Relaxed surfaces of ScTi4B6C2 (R-3m)

Miller indices refer to the conventional cell with roughly a = 3.1 Å, c = 45.0 Å. A slab's termination, or an adsorbate's site, needn't be the most stable one. Unless it was free, the lattice is the bulk crystal's, which may come from another functional.

A (1 0 -1 13) slab (30 B, 10 C, 5 Sc and 20 Ti atoms), relaxed in r2SCAN:
65
Lattice="3.0631 0 0 -1.5315 18.8862 0 0 0 24.0626" pbc="T T F"
B 0 1.764 7.621
B 1.532 6.328 7.568
Sc 0 4.379 7.652
B 0 13.506 7.661
C 0 10.205 7.769
C 1.532 17.375 7.76
Ti 0 18.875 7.835
Ti 1.532 8.779 7.945
Ti 1.532 11.71 7.875
Ti 0 15.948 7.979
B 1.531 2.373 8.075
B 0 6.868 8.074
B 1.532 14.087 8.116
B 1.532 3.487 9.519
B 0 7.941 9.561
B 1.532 15.123 9.62
C 1.532 0.135 9.917
Ti 0 1.624 9.89
Sc 1.532 5.978 9.914
Ti 0 10.344 9.996
C 1.532 11.82 9.964
Ti 0 13.296 9.964
Ti 1.532 17.537 9.989
B 0 4.049 10.203
B 1.532 8.507 10.243
B 0 15.718 10.268
B 0 5.083 11.673
B 1.532 9.528 11.703
B 0 16.727 11.718
Ti 1.532 0.259 12.042
C 0 1.754 11.996
Ti 1.531 3.233 11.952
Sc 0 7.584 12.031
Ti 1.531 14.91 12.021
Ti 1.532 11.935 12.111
C 0 13.414 12.067
B 1.531 17.328 12.344
B 1.531 5.641 12.36
B 0 10.086 12.39
B 1.531 6.662 13.82
B 1.531 18.337 13.795
B 0 11.12 13.859
Ti 0 1.873 14.099
C 1.531 3.349 14.098
Ti 0 4.825 14.067
Sc 1.531 9.19 14.148
C 1.531 15.033 14.146
Ti 0 16.518 14.073
Ti 0 13.545 14.172
B 1.531 0.046 14.443
B 0 7.227 14.501
B 1.532 11.682 14.543
B 1.531 1.082 15.947
B 0 8.301 15.989
B 1.532 12.795 15.987
Ti 1.532 6.39 16.118
Ti 1.531 18.106 16.084
Ti 1.531 3.458 16.188
Ti 1.531 15.18 16.227
C 0 4.964 16.293
C 0 16.68 16.303
B 0 1.662 16.402
Sc 0 10.789 16.41
B 0 13.405 16.442
B 1.531 8.84 16.495

A (0001) slab (12 B, 4 C, 2 Sc and 8 Ti atoms), relaxed in r2SCAN:
26
Lattice="3.0631 0 0 0 5.3054 0 0 0 29.8851" pbc="T T F"
Sc 0 5.296 7.6
B 1.532 0.918 9.236
B 0 1.776 9.227
B 1.532 4.384 9.194
B 0 3.523 9.254
Ti 1.532 2.661 10.903
Ti 0 5.289 10.887
C 0 1.764 12.08
C 1.532 4.425 12.086
Ti 1.532 0.882 13.275
Ti 0 3.539 13.276
B 0 0 14.909
B 1.532 2.652 14.908
B 0 1.769 14.976
B 1.532 4.422 14.977
Ti 1.532 0.886 16.61
Ti 0 3.535 16.609
C 0 0.004 17.805
C 1.532 2.649 17.799
Ti 0 1.784 18.998
Ti 1.532 4.413 18.982
B 1.532 0.85 20.649
B 0 3.551 20.631
B 1.532 2.69 20.691
B 0 5.297 20.658
Sc 0 1.778 22.285

A (1 0 -1 10) slab (30 B, 10 C, 5 Sc and 20 Ti atoms), relaxed in r2SCAN with the first 26 atoms held:
65
Lattice="3.0631 0 0 0 17.3994 0 0 0 26.5924" pbc="T T F"
Ti 0 3.392 11.308
B 1.532 1.539 11.375
C 1.532 4.871 11.462
B 1.532 8.213 11.544
Ti 0 6.337 11.624
B 0 12.627 12.019
Sc 1.532 10.659 12.154
B 0 8.691 12.289
Ti 0 14.981 12.684
B 1.532 13.105 12.764
C 1.532 16.447 12.845
B 1.532 2.38 12.932
Ti 0 0.526 13
Ti 1.532 4.74 13.593
B 0 2.887 13.66
C 0 6.219 13.747
B 0 9.561 13.829
Ti 1.532 7.685 13.909
B 1.532 13.975 14.304
Sc 0 12.007 14.439
B 1.532 10.039 14.573
B 0 14.453 15.048
Ti 1.532 16.329 14.968
C 0 0.396 15.13
B 0 3.728 15.217
Ti 1.532 1.874 15.284
Sc 1.532 8.025 7.547
B 0 9.895 7.593
B 1.532 10.394 8.158
Ti 0 12.323 8.225
C 1.532 13.765 8.194
Ti 0 15.251 8.48
B 1.532 17.082 8.489
B 0 0.201 9.013
Ti 1.532 2.053 9.131
C 0 3.525 9.097
B 0 6.878 9.251
Ti 1.532 4.965 9.363
B 1.532 11.298 9.731
Sc 0 9.3 9.908
B 1.532 7.34 9.956
Ti 1.532 13.637 10.421
B 0 11.783 10.467
B 0 1.039 10.647
C 0 15.118 10.557
Ti 1.532 16.584 10.739
Ti 0 6.06 15.834
B 1.532 4.213 15.941
C 1.532 7.522 16.023
B 1.532 10.887 16.144
Ti 0 9.002 16.169
B 0 15.387 16.629
Sc 1.532 13.425 16.82
B 0 11.371 16.891
Ti 0 0.27 17.221
B 1.532 15.928 17.177
C 1.532 1.745 17.498
Ti 0 3.178 17.462
B 1.532 5.022 17.565
B 0 5.533 18.089
Ti 1.532 7.311 18.099
C 0 8.765 18.399
Ti 1.532 10.148 18.372
B 0 12.13 18.565
B 1.532 12.313 19.002

A (10-17) slab (30 B, 10 C, 5 Sc and 20 Ti atoms), relaxed in r2SCAN:
65
Lattice="3.0631 0 0 -1.5315 16.2131 0 0 0 29.3226" pbc="T T F"
B 1.532 13.461 7.675
B 0 13.578 8.128
Ti 1.532 15.54 8.582
C 1.532 0.709 8.76
Ti 0 2.105 9.273
B 1.532 3.869 9.538
Sc 1.532 12.113 9.692
B 0 14.129 9.875
B 0 4.306 10.123
Ti 1.532 6.11 10.485
C 0 7.556 10.635
B 1.532 14.516 10.682
Ti 1.532 0.168 10.933
Ti 1.531 8.945 11.083
B 0 10.838 11.232
C 0 1.616 11.301
Ti 1.531 3.04 11.701
B 0 4.89 11.844
B 1.531 11.215 11.998
Sc 0 13.162 12.165
B 1.532 15.133 12.358
B 1.532 5.29 12.625
Ti 0 7.106 12.829
C 1.532 8.574 13.128
B 0 15.508 13.165
Ti 0 1.152 13.381
Ti 0 10 13.477
C 1.532 2.589 13.749
B 1.531 11.871 13.678
Ti 0 4.036 14.109
B 1.532 5.881 14.278
B 0 12.234 14.491
Sc 1.532 14.188 14.661
B 0 16.141 14.831
B 0 6.282 15.044
Ti 1.532 8.126 15.213
B 0 0.291 15.644
C 0 9.573 15.573
Ti 1.532 2.162 15.846
Ti 1.531 11.011 15.942
C 0 3.588 16.194
B 0 12.867 16.158
Ti 1.531 5.056 16.494
B 0 6.872 16.698
B 1.531 13.243 16.965
Sc 0 15.213 17.157
B 0 0.947 17.324
B 1.531 7.272 17.478
Ti 0 9.122 17.622
C 1.531 10.546 18.022
B 1.531 1.325 18.091
Ti 0 3.217 18.24
Ti 0 11.994 18.389
B 1.531 13.859 18.641
C 1.531 4.606 18.688
Ti 0 6.052 18.838
B 1.531 7.857 19.2
B 0 14.246 19.447
Sc 0 0.049 19.63
B 0 8.294 19.785
Ti 1.531 10.057 20.049
C 0 11.454 20.562
Ti 1.531 12.835 20.741
B 0 14.797 21.194
B 1.531 14.914 21.648
